Relaxed surfaces of Sc2AgZn (P4/mmm)

Miller indices refer to the conventional cell with roughly a = 3.4 Å, c = 6.7 Å. A slab's termination, or an adsorbate's site, needn't be the most stable one. Unless it was free, the lattice is the bulk crystal's, which may come from another functional.

A (001) slab (2 Ag, 4 Sc and 2 Zn atoms), relaxed in r2SCAN with the first 4 atoms held:
8
Lattice="3.3791 0 0 0 3.3791 0 0 0 26.5976" pbc="T T F"
Sc 0 0 10.701
Ag 1.69 1.69 12.433
Sc 0 0 14.165
Zn 1.69 1.69 15.79
Sc 0 0 7.524
Zn 1.69 1.69 8.998
Sc 0 0 17.459
Ag 1.69 1.69 19.126

A (102) slab (7 Ag, 14 Sc and 7 Zn atoms), relaxed in r2SCAN:
28
Lattice="3.3791 0 0 0 9.527 0 0 0 29.2659" pbc="T T F"
Sc 0 3.464 7.411
Sc 0 8.368 7.504
Zn 1.69 1.167 7.621
Ag 1.69 5.917 7.629
Ag 1.69 3.519 9.801
Zn 1.69 8.281 9.801
Sc 0 1.109 9.899
Sc 0 5.947 9.888
Zn 1.69 5.914 12.244
Sc 0 8.25 12.193
Ag 1.69 1.147 12.307
Sc 0 3.557 12.279
Zn 1.69 3.504 14.633
Sc 0 5.849 14.576
Ag 1.69 8.267 14.633
Sc 0 1.159 14.689
Zn 1.69 1.093 17.022
Sc 0 3.45 16.987
Ag 1.69 5.86 16.959
Sc 0 8.284 17.072
Sc 0 1.06 19.378
Sc 0 5.898 19.367
Ag 1.69 3.489 19.465
Zn 1.69 8.253 19.465
Ag 1.69 1.09 21.637
Zn 1.69 5.841 21.645
Sc 0 8.166 21.762
Sc 0 3.544 21.855

A (110) slab (7 Ag, 14 Sc and 7 Zn atoms), relaxed in r2SCAN:
28
Lattice="4.7788 0 0 0 6.7149 0 0 0 29.2364" pbc="T T F"
Sc 2.389 1.735 7.453
Zn 0 3.357 7.482
Sc 2.389 4.98 7.453
Ag 0 0 7.63
Ag 2.389 0 9.785
Zn 2.389 3.357 9.837
Sc 0 1.737 9.851
Sc 0 4.978 9.851
Ag 0 0 12.245
Sc 2.389 1.732 12.224
Zn 0 3.357 12.229
Sc 2.389 4.983 12.224
Ag 2.389 0 14.618
Sc 0 1.732 14.618
Zn 2.389 3.357 14.618
Sc 0 4.983 14.618
Ag 0 0 16.991
Sc 2.389 1.732 17.012
Zn 0 3.357 17.007
Sc 2.389 4.983 17.012
Sc 0 1.737 19.386
Zn 2.389 3.357 19.4
Sc 0 4.978 19.386
Ag 2.389 0 19.451
Ag 0 0 21.606
Sc 2.389 1.735 21.783
Zn 0 3.357 21.754
Sc 2.389 4.98 21.783

A (100) slab (5 Ag, 10 Sc and 5 Zn atoms), relaxed in r2SCAN with the first 8 atoms held:
20
Lattice="3.3791 0 0 0 6.7149 0 0 0 30.106" pbc="T T F"
Ag 1.69 0 12.519
Zn 1.69 3.357 12.519
Sc 0 1.732 14.208
Sc 0 4.983 14.208
Ag 1.69 0 15.898
Zn 1.69 3.357 15.898
Sc 0 1.732 17.587
Sc 0 4.983 17.587
Sc 0 1.727 7.554
Sc 0 4.988 7.554
Ag 1.69 0 9.054
Zn 1.69 3.357 9.122
Sc 0 1.741 10.84
Sc 0 4.974 10.84
Ag 1.69 0 19.211
Zn 1.69 3.357 19.286
Sc 0 1.739 20.995
Sc 0 4.976 20.995
Ag 1.69 0 22.628
Zn 1.69 3.357 22.623

A (103) slab (14 Ag, 28 Sc and 14 Zn atoms), relaxed in r2SCAN:
56
Lattice="3.3791 0 0 0 24.3191 0 0 0 27.9623" pbc="T T F"
Ag 1.69 22.739 7.65
Sc 0 13.34 7.997
Sc 0 0.906 8.082
Zn 1.69 15.488 8.502
Zn 1.69 3.128 8.581
Sc 0 17.735 8.712
Sc 0 5.439 8.824
Ag 1.69 7.792 9.442
Ag 1.69 20.103 9.354
Sc 0 10.243 9.651
Sc 0 22.464 9.915
Zn 1.69 12.512 10.058
Zn 1.69 0.497 10.361
Sc 0 14.891 10.727
Sc 0 2.746 10.838
Ag 1.69 17.295 11.054
Ag 1.69 5.106 11.232
Sc 0 7.441 11.671
Sc 0 19.632 11.655
Zn 1.69 9.76 11.903
Zn 1.69 21.913 12.185
Sc 0 12.068 12.396
Sc 0 24.227 12.6
Ag 1.69 14.441 13.058
Ag 1.69 2.232 13.165
Sc 0 16.839 13.507
Sc 0 4.629 13.673
Zn 1.69 6.971 13.981
Zn 1.69 19.13 13.981
Sc 0 9.313 14.289
Sc 0 21.422 14.456
Ag 1.69 11.709 14.797
Ag 1.69 23.82 14.904
Sc 0 14.034 15.363
Sc 0 1.874 15.567
Zn 1.69 16.348 15.777
Zn 1.69 4.181 16.059
Sc 0 6.501 16.291
Sc 0 18.629 16.308
Ag 1.69 8.835 16.73
Ag 1.69 20.966 16.909
Sc 0 11.195 17.124
Sc 0 23.37 17.235
Zn 1.69 13.444 17.601
Zn 1.69 1.43 17.904
Sc 0 15.796 18.047
Sc 0 3.698 18.312
Ag 1.69 6.15 18.521
Ag 1.69 18.158 18.609
Sc 0 8.503 19.139
Sc 0 20.526 19.251
Zn 1.69 10.813 19.381
Zn 1.69 22.773 19.46
Sc 0 13.035 19.88
Sc 0 0.602 19.966
Ag 1.69 15.522 20.313
